Relaxed structures: P21/m NbSe3(001) on Pnma TiSi(001)

2 cells of NbSe3(001) on 3 of TiSi(001), with [010] along [010]; the film is strained by +3.7% and −3.3% in the plane and +0.2% along its normal. The learned potential PET-MAD placed the film on the substrate, for up to three pairs of terminations. DFT then relaxed up to 6 Å on each side of the interface, with the rest of the substrate held and the rest of the film rigid, and the same atoms of each slab alone.

The interface (12 Nb, 36 Se, 30 Si and 30 Ti atoms), relaxed in r2SCAN+rVV10:
108
Lattice="3.6269 0 0 0 19.4995 0 0 0 40.32" pbc="T T F"
Si 2.719 0.216 7.345
Si 2.719 6.716 7.345
Si 2.719 13.215 7.345
Ti 0.904 1.908 7.444
Ti 0.904 8.408 7.444
Ti 0.904 14.907 7.444
Si 2.718 3.554 8.27
Si 2.718 10.054 8.27
Si 2.718 16.554 8.27
Ti 0.905 5.382 8.505
Ti 0.905 11.882 8.505
Ti 0.905 18.382 8.505
Ti 2.719 1.163 9.793
Si 0.906 2.981 9.828
Ti 2.719 7.663 9.793
Si 0.906 9.481 9.828
Ti 2.719 14.163 9.793
Si 0.906 15.981 9.828
Si 0.906 6.213 10.904
Si 0.906 12.713 10.904
Si 0.906 19.213 10.904
Ti 2.72 4.403 10.953
Ti 2.72 10.903 10.953
Ti 2.72 17.403 10.953
Ti 0.907 2.107 12.241
Ti 0.907 8.607 12.241
Ti 0.907 15.107 12.241
Si 2.72 0.286 12.323
Si 2.72 6.786 12.323
Si 2.72 13.286 12.323
Si 2.72 3.536 13.373
Ti 0.907 5.358 13.447
Si 2.72 10.036 13.373
Si 2.72 16.536 13.373
Ti 0.907 11.863 13.472
Ti 0.907 18.353 13.465
Ti 2.72 7.665 14.716
Ti 2.72 1.164 14.762
Si 0.907 2.983 14.805
Si 0.907 9.471 14.83
Ti 2.72 14.148 14.759
Si 0.907 15.961 14.853
Si 0.907 6.251 15.85
Ti 2.72 4.434 15.891
Ti 2.72 10.954 15.872
Si 0.907 12.744 15.908
Si 0.907 19.244 15.88
Ti 2.72 17.407 15.954
Ti 0.907 2.204 17.209
Si 2.72 6.81 17.277
Ti 0.907 8.651 17.274
Ti 0.907 15.08 17.299
Si 2.72 0.303 17.412
Si 2.721 13.279 17.371
Si 2.72 10.048 18.244
Ti 0.907 18.144 18.312
Si 2.72 3.588 18.369
Ti 0.907 5.432 18.429
Ti 0.907 11.823 18.512
Si 2.721 16.411 18.457
Se 0.907 7.8 19.82
Se 0.909 14.796 20.438
Se 2.722 11.804 20.581
Se 2.723 2.116 20.745
Se 0.909 18.625 20.661
Se 0.908 4.858 20.836
Nb 2.722 16.667 21.257
Nb 2.721 6.679 21.391
Nb 0.91 12.751 22.476
Nb 0.909 2.887 22.576
Se 0.908 7.698 23.003
Se 2.723 1.03 23.099
Se 2.724 10.837 23.105
Se 0.908 17.313 23.104
Se 2.723 14.531 23.23
Se 2.723 4.719 23.353
Se 0.911 2.999 25.29
Se 0.911 12.749 25.29
Se 2.724 0.181 25.595
Se 0.908 6.691 25.554
Se 2.724 9.931 25.595
Se 0.908 16.441 25.554
Nb 2.722 4.793 26.036
Nb 2.722 14.543 26.036
Nb 0.912 1.021 27.337
Nb 0.912 10.771 27.337
Se 0.912 5.628 27.791
Se 0.912 15.378 27.791
Se 2.724 2.867 27.957
Se 2.724 12.617 27.957
Se 2.725 9.119 28.388
Se 2.725 18.869 28.388
Se 0.915 1.226 30.202
Se 0.915 10.975 30.202
Se 2.725 4.149 30.457
Se 2.725 13.898 30.457
Se 0.912 7.377 30.67
Se 0.912 17.126 30.67
Nb 2.727 9.293 31.1
Nb 2.727 19.042 31.1
Nb 0.908 3.062 32.067
Nb 0.908 12.812 32.067
Se 0.914 8.307 32.802
Se 0.914 18.057 32.802
Se 2.72 4.804 32.869
Se 2.72 14.554 32.869
Se 2.725 1.434 33.079
Se 2.725 11.184 33.079

The strained slab of P21/m NbSe3(001) alone (12 Nb and 36 Se atoms), relaxed in r2SCAN+rVV10:
48
Lattice="3.6269 0 0 0 19.4995 0 0 0 26.88" pbc="T T F"
Se 0.91 8.154 6.915
Se 0.91 17.904 6.915
Se 0.91 5.021 7.484
Se 0.91 14.771 7.484
Se 2.724 2.224 7.628
Se 2.724 11.973 7.628
Nb 2.723 6.854 8.239
Nb 2.723 16.604 8.239
Nb 0.91 3.058 9.383
Nb 0.91 12.808 9.383
Se 2.724 1.138 9.814
Se 2.724 10.888 9.814
Se 0.909 7.717 9.968
Se 0.909 17.467 9.968
Se 2.724 4.841 10.182
Se 2.724 14.59 10.182
Se 0.912 3.042 12.16
Se 0.912 12.791 12.16
Se 0.908 6.733 12.424
Se 0.908 16.483 12.424
Se 2.725 0.224 12.465
Se 2.725 9.974 12.465
Nb 2.723 4.836 12.906
Nb 2.723 14.585 12.906
Nb 0.912 1.064 14.207
Nb 0.912 10.813 14.207
Se 0.913 5.671 14.661
Se 0.913 15.421 14.661
Se 2.725 2.91 14.827
Se 2.725 12.66 14.827
Se 2.726 9.161 15.258
Se 2.726 18.911 15.258
Se 0.915 1.268 17.072
Se 0.915 11.018 17.072
Se 2.726 4.191 17.327
Se 2.726 13.941 17.327
Se 0.913 7.419 17.54
Se 0.913 17.169 17.54
Nb 2.727 9.335 17.97
Nb 2.727 19.085 17.97
Nb 0.909 3.105 18.937
Nb 0.909 12.854 18.937
Se 2.72 4.847 19.739
Se 0.914 8.35 19.672
Se 2.72 14.597 19.739
Se 0.914 18.099 19.672
Se 2.725 1.476 19.949
Se 2.725 11.226 19.949

The interface (12 Nb, 36 Se, 30 Si and 30 Ti atoms), relaxed in r2SCAN+rVV10:
108
Lattice="3.6269 0 0 0 19.4995 0 0 0 40.32" pbc="T T F"
Si 2.719 0.216 7.134
Si 2.719 6.716 7.134
Si 2.719 13.215 7.134
Ti 0.904 1.908 7.232
Ti 0.904 8.408 7.232
Ti 0.904 14.907 7.232
Si 2.718 3.554 8.059
Si 2.718 10.054 8.059
Si 2.718 16.554 8.059
Ti 0.905 5.382 8.294
Ti 0.905 11.882 8.294
Ti 0.905 18.382 8.294
Ti 2.719 1.163 9.582
Si 0.906 2.981 9.617
Ti 2.719 7.663 9.582
Si 0.906 9.481 9.617
Ti 2.719 14.163 9.582
Si 0.906 15.981 9.617
Ti 2.72 4.403 10.742
Si 0.906 6.213 10.693
Ti 2.72 10.903 10.742
Si 0.906 12.713 10.693
Ti 2.72 17.403 10.742
Si 0.906 19.213 10.693
Ti 0.907 2.107 12.03
Ti 0.907 8.607 12.03
Ti 0.907 15.107 12.03
Si 2.72 0.286 12.112
Si 2.72 6.786 12.112
Si 2.72 13.286 12.112
Si 2.72 3.536 13.162
Ti 0.907 5.352 13.24
Si 2.72 10.036 13.162
Si 2.72 16.536 13.162
Ti 0.907 18.353 13.237
Ti 0.907 11.86 13.257
Ti 2.721 1.141 14.526
Ti 2.721 7.652 14.513
Ti 2.721 14.149 14.532
Si 0.907 2.958 14.621
Si 0.907 15.966 14.591
Si 0.907 9.48 14.658
Si 0.908 6.232 15.641
Ti 2.721 4.431 15.688
Si 0.907 12.74 15.69
Ti 2.721 17.428 15.663
Si 0.908 19.217 15.658
Ti 2.721 10.92 15.808
Ti 0.908 2.046 17.039
Ti 0.908 15.207 17.008
Si 2.722 0.238 17.113
Si 2.721 6.781 17.052
Ti 0.908 8.611 17.095
Si 2.721 13.382 17.143
Si 2.722 3.405 18.031
Si 2.722 16.598 18.074
Ti 0.908 5.315 18.186
Si 2.721 10.066 18.27
Ti 0.908 11.963 18.335
Ti 0.908 18.368 18.291
Se 0.91 7.55 19.535
Se 0.91 1.103 19.763
Se 2.727 13.484 20.033
Se 2.724 4.367 20.141
Se 0.911 10.831 20.618
Se 0.911 17.143 20.61
Nb 2.725 8.911 20.908
Nb 2.724 19.127 21.016
Nb 0.912 3.675 22.141
Nb 0.913 13.076 22.146
Se 0.912 8.183 22.584
Se 2.727 14.884 22.644
Se 2.725 1.807 22.776
Se 0.911 18.373 22.79
Se 2.726 5.327 22.934
Se 2.727 11.439 23.225
Se 0.913 3.68 24.925
Se 0.913 13.43 24.925
Se 0.915 0.187 25.36
Se 0.915 9.937 25.36
Se 2.73 7.177 25.524
Se 2.73 16.927 25.524
Nb 2.726 2.036 25.982
Nb 2.726 11.785 25.982
Nb 0.916 8.015 27.28
Nb 0.916 17.765 27.28
Se 0.914 2.869 27.727
Se 0.914 12.619 27.727
Se 2.73 6.119 27.755
Se 2.73 15.869 27.755
Se 2.729 0.056 28.028
Se 2.729 9.806 28.028
Se 0.919 8.003 30.005
Se 0.919 17.753 30.005
Se 2.73 5.105 30.201
Se 2.73 14.855 30.201
Se 0.916 1.941 30.372
Se 0.916 11.691 30.372
Nb 2.729 0.029 30.791
Nb 2.729 9.779 30.791
Nb 0.92 5.993 31.911
Nb 0.92 15.743 31.911
Se 0.918 0.872 32.542
Se 0.918 10.622 32.542
Se 2.731 7.82 32.684
Se 2.731 17.57 32.684
Se 2.727 4.749 33.27
Se 2.727 14.499 33.27

The strained slab of P21/m NbSe3(001) alone (12 Nb and 36 Se atoms), relaxed in r2SCAN+rVV10:
48
Lattice="3.6269 0 0 0 19.4995 0 0 0 26.88" pbc="T T F"
Se 0.925 1.556 6.941
Se 0.922 11.306 6.942
Se 0.921 7.948 7.104
Se 0.924 17.697 7.103
Se 2.737 4.457 7.192
Se 2.735 14.208 7.192
Nb 2.735 9.668 7.965
Nb 2.738 19.417 7.965
Nb 0.924 3.451 8.897
Nb 0.922 13.202 8.896
Se 2.737 5.39 9.321
Se 2.735 15.141 9.32
Se 0.922 8.573 9.559
Se 0.925 18.325 9.561
Se 2.737 1.781 9.82
Se 2.735 11.531 9.819
Se 0.921 3.622 11.615
Se 0.921 13.372 11.615
Se 0.923 0.129 12.051
Se 0.923 9.879 12.051
Se 2.738 7.119 12.214
Se 2.738 16.869 12.214
Nb 2.734 1.978 12.673
Nb 2.734 11.727 12.673
Nb 0.924 7.957 13.97
Nb 0.924 17.707 13.97
Se 0.922 2.811 14.418
Se 2.738 6.061 14.446
Se 0.922 12.561 14.418
Se 2.738 15.811 14.446
Se 2.737 9.748 14.719
Se 2.737 19.497 14.719
Se 0.927 7.946 16.695
Se 0.927 17.695 16.695
Se 2.738 5.047 16.891
Se 2.738 14.797 16.891
Se 0.924 1.883 17.063
Se 0.924 11.633 17.063
Nb 2.737 9.721 17.482
Nb 2.737 19.471 17.482
Nb 0.928 5.935 18.602
Nb 0.928 15.685 18.602
Se 0.926 0.815 19.233
Se 0.926 10.564 19.233
Se 2.739 7.762 19.375
Se 2.739 17.512 19.375
Se 2.734 4.691 19.961
Se 2.734 14.441 19.961
